Relaxed surfaces of HfZn (Pm-3m)

Miller indices refer to the conventional cell with roughly a = 3.3 Å. A slab's termination, or an adsorbate's site, needn't be the most stable one. Unless it was free, the lattice is the bulk crystal's, which may come from another functional.

A (100) slab (5 Hf and 5 Zn atoms), relaxed in r2SCAN+rVV10 with the first 4 atoms held:
10
Lattice="3.2665 0 0 0 3.2665 0 0 0 29.6992" pbc="T T F"
Zn 1.633 1.633 12.4
Hf 0 0 14.033
Zn 1.633 1.633 15.666
Hf 0 0 17.299
Hf 0 0 7.531
Zn 1.633 1.633 9.101
Hf 0 0 10.769
Zn 1.633 1.633 18.959
Hf 0 0 20.657
Zn 1.633 1.633 22.248

A (110) slab (7 Hf and 7 Zn atoms), relaxed in r2SCAN+rVV10:
14
Lattice="3.2665 0 0 0 4.6195 0 0 0 28.8585" pbc="T T F"
Zn 1.633 2.31 7.449
Hf 0 0 7.499
Zn 1.633 0 9.811
Hf 0 2.31 9.787
Hf 0 0 12.114
Zn 1.633 2.31 12.109
Zn 1.633 0 14.429
Hf 0 2.31 14.429
Hf 0 0 16.744
Zn 1.633 2.31 16.749
Zn 1.633 0 19.048
Hf 0 2.31 19.072
Hf 0 0 21.359
Zn 1.633 2.31 21.41

A (210) slab (22 Hf and 22 Zn atoms), relaxed in r2SCAN+rVV10:
44
Lattice="3.2665 0 0 0 14.6082 0 0 0 31.069" pbc="T T F"
Zn 1.633 13.735 7.534
Hf 0 1.348 8.367
Hf 0 8.776 8.414
Zn 1.633 11.013 8.646
Zn 1.633 3.596 8.846
Hf 0 5.762 9.559
Hf 0 13.067 9.651
Zn 1.633 0.639 10.541
Zn 1.633 7.962 10.475
Hf 0 2.929 11.113
Hf 0 10.264 11.083
Zn 1.633 5.163 11.783
Zn 1.633 12.442 11.891
Hf 0 7.318 12.633
Hf 0 14.597 12.7
Zn 1.633 2.208 13.327
Zn 1.633 9.503 13.3
Hf 0 4.4 13.993
Hf 0 11.672 14.07
Zn 1.633 6.56 14.816
Zn 1.633 13.838 14.897
Hf 0 1.461 15.534
Hf 0 8.765 15.534
Zn 1.633 3.692 16.172
Zn 1.633 10.97 16.253
Hf 0 5.858 16.999
Hf 0 13.13 17.076
Zn 1.633 0.714 17.742
Zn 1.633 8.027 17.769
Hf 0 2.932 18.369
Hf 0 10.212 18.436
Zn 1.633 5.088 19.178
Zn 1.633 12.367 19.286
Hf 0 7.265 19.986
Hf 0 14.6 19.956
Zn 1.633 2.283 20.528
Zn 1.633 9.568 20.594
Hf 0 4.463 21.418
Hf 0 11.768 21.51
Zn 1.633 13.934 22.223
Zn 1.633 6.517 22.423
Hf 0 1.574 22.702
Hf 0 8.754 22.655
Zn 1.633 3.795 23.535

A (211) slab (12 Hf and 12 Zn atoms), relaxed in r2SCAN+rVV10:
24
Lattice="4.6195 0 0 0 5.6577 0 0 0 29.6689" pbc="T T F"
Zn 0 2.776 7.57
Hf 0 5.59 7.721
Zn 2.31 1.039 8.59
Hf 2.31 3.787 8.79
Hf 0 1.848 10.176
Zn 0 4.641 10.252
Hf 2.31 0.028 11.444
Zn 2.31 2.871 11.49
Zn 0 0.923 12.837
Hf 0 3.765 12.88
Hf 2.31 1.87 14.143
Zn 2.31 4.725 14.136
Hf 0 0.016 15.526
Zn 0 2.818 15.533
Zn 2.31 0.963 16.832
Hf 2.31 3.779 16.789
Hf 0 1.858 18.225
Zn 0 4.672 18.179
Zn 2.31 2.902 19.417
Hf 2.31 0.038 19.493
Hf 0 3.756 20.879
Zn 0 0.847 21.079
Hf 2.31 1.953 21.948
Zn 2.31 4.768 22.099

A (111) slab (16 Hf and 16 Zn atoms), relaxed in r2SCAN+rVV10:
32
Lattice="4.6195 0 0 0 8.0012 0 0 0 30.0873" pbc="T T F"
Zn 0 7.995 7.683
Hf 0 2.716 8.583
Hf 2.31 6.601 8.596
Zn 2.31 1.326 9.118
Zn 0 5.332 9.231
Hf 0 0.029 10.335
Hf 2.31 3.961 10.278
Zn 0 2.688 11.321
Zn 2.31 6.648 11.311
Hf 2.31 1.322 12.182
Hf 0 5.345 12.202
Zn 2.31 3.998 13.136
Zn 0 0.004 13.157
Hf 0 2.666 14.108
Hf 2.31 6.669 14.106
Zn 2.31 1.336 15.036
Zn 0 5.331 15.051
Hf 2.31 4.001 15.98
Hf 0 8 15.981
Zn 2.31 6.664 16.93
Zn 0 2.669 16.952
Hf 2.31 1.322 17.886
Hf 0 5.345 17.905
Zn 0 0.02 18.777
Zn 2.31 3.98 18.766
Hf 0 2.707 19.81
Hf 2.31 6.639 19.752
Zn 2.31 1.336 20.857
Zn 0 5.341 20.969
Hf 0 0.067 21.491
Hf 2.31 3.952 21.504
Zn 2.31 6.673 22.404

A (310) slab (15 Hf and 15 Zn atoms), relaxed in r2SCAN+rVV10:
30
Lattice="3.2665 0 0 0 10.3295 0 0 0 29.4614" pbc="T T F"
Zn 1.633 5.049 7.433
Hf 0 10.292 7.731
Zn 1.633 2.172 8.212
Hf 0 7.125 8.538
Hf 0 4.105 9.446
Zn 1.633 9.23 9.665
Hf 0 1.096 10.541
Zn 1.633 6.147 10.605
Zn 1.633 3.161 11.584
Hf 0 8.232 11.688
Zn 1.633 0 12.613
Hf 0 5.17 12.676
Hf 0 2.078 13.641
Zn 1.633 7.208 13.764
Zn 1.633 4.132 14.731
Hf 0 9.297 14.731
Zn 1.633 1.056 15.697
Hf 0 6.186 15.82
Hf 0 3.094 16.785
Zn 1.633 8.263 16.848
Hf 0 0.032 17.773
Zn 1.633 5.103 17.877
Zn 1.633 2.117 18.856
Hf 0 7.168 18.92
Zn 1.633 9.363 19.796
Hf 0 4.159 20.015
Hf 0 1.139 20.923
Zn 1.633 6.092 21.249
Hf 0 8.301 21.73
Zn 1.633 3.215 22.028

A (221) slab (28 Hf and 28 Zn atoms), relaxed in r2SCAN+rVV10:
56
Lattice="7.3041 0 0 -2.9216 8.7649 0 0 0 30.2436" pbc="T T F"
Zn 0.897 0.304 7.65
Hf 1.497 2.963 8.28
Hf 0.051 7.295 8.284
Zn 3.662 1.226 8.527
Zn 2.265 5.625 8.554
Hf 4.42 3.89 9.095
Hf 2.937 8.305 9.072
Zn 5.019 6.541 9.445
Zn 6.51 2.175 9.496
Hf -0.045 4.865 10.199
Hf 1.437 0.468 10.275
Zn 2.228 3.203 10.858
Zn 0.795 7.541 10.867
Hf 4.394 1.466 11.262
Hf 2.971 5.856 11.283
Zn 5.088 4.122 11.849
Zn 3.59 8.506 11.845
Hf -0.004 2.433 12.356
Hf -1.456 6.817 12.357
Zn 0.773 5.121 12.924
Zn 2.232 0.749 12.966
Hf 2.925 3.406 13.537
Hf 1.445 7.788 13.552
Zn 5.095 1.699 13.998
Zn 3.637 6.081 14.01
Hf 0.009 0 14.522
Hf -1.441 4.392 14.543
Zn 0.739 2.671 15.111
Zn -0.739 7.068 15.133
Hf 2.912 0.974 15.722
Hf 1.441 5.347 15.7
Zn 3.667 3.658 16.233
Zn 2.209 8.04 16.245
Hf 5.859 1.951 16.691
Hf 4.38 6.332 16.707
Zn 0.689 0.225 17.278
Zn -0.773 4.618 17.32
Hf 1.456 2.922 17.886
Hf 0.004 7.306 17.888
Zn 3.714 1.233 18.398
Zn 2.216 5.616 18.395
Hf 4.333 3.883 18.96
Hf 2.91 8.273 18.982
Zn 6.509 2.198 19.376
Zn 5.076 6.536 19.386
Hf 1.484 0.505 19.969
Hf 0.045 4.874 20.045
Zn 0.794 7.564 20.747
Zn 2.285 3.197 20.799
Hf 2.884 5.849 21.149
Hf 4.368 1.434 21.171
Zn 5.039 4.113 21.689
Zn 3.642 8.513 21.717
Hf -0.051 2.444 21.96
Hf -1.497 6.776 21.964
Zn 2.024 0.67 22.594

A (100) slab (20 Hf and 20 Zn atoms), relaxed in r2SCAN+rVV10:
40
Lattice="3.2665 0 0 0 13.0659 0 0 0 31.3324" pbc="T T F"
Zn 1.633 8.271 7.484
Zn 1.633 11.328 7.484
Hf 0 6.587 9.103
Hf 0 9.799 9.093
Hf 0 13.012 9.103
Hf 0 3.266 9.174
Zn 1.633 1.634 10.707
Zn 1.633 4.898 10.707
Zn 1.633 8.163 10.779
Zn 1.633 11.436 10.779
Hf 0 0.025 12.404
Hf 0 3.266 12.399
Hf 0 6.508 12.404
Hf 0 9.799 12.404
Zn 1.633 1.649 14.04
Zn 1.633 4.884 14.04
Zn 1.633 8.15 14.026
Zn 1.633 11.449 14.026
Hf 0 9.799 15.645
Hf 0 0 15.666
Hf 0 3.266 15.688
Hf 0 6.533 15.666
Zn 1.633 1.617 17.306
Zn 1.633 4.916 17.306
Zn 1.633 8.182 17.292
Zn 1.633 11.417 17.292
Hf 0 3.266 18.929
Hf 0 6.558 18.929
Hf 0 9.799 18.933
Hf 0 13.041 18.929
Zn 1.633 1.63 20.553
Zn 1.633 4.903 20.553
Zn 1.633 8.167 20.626
Zn 1.633 11.431 20.626
Hf 0 0.054 22.229
Hf 0 3.266 22.239
Hf 0 6.479 22.229
Hf 0 9.799 22.158
Zn 1.633 1.738 23.849
Zn 1.633 4.795 23.849
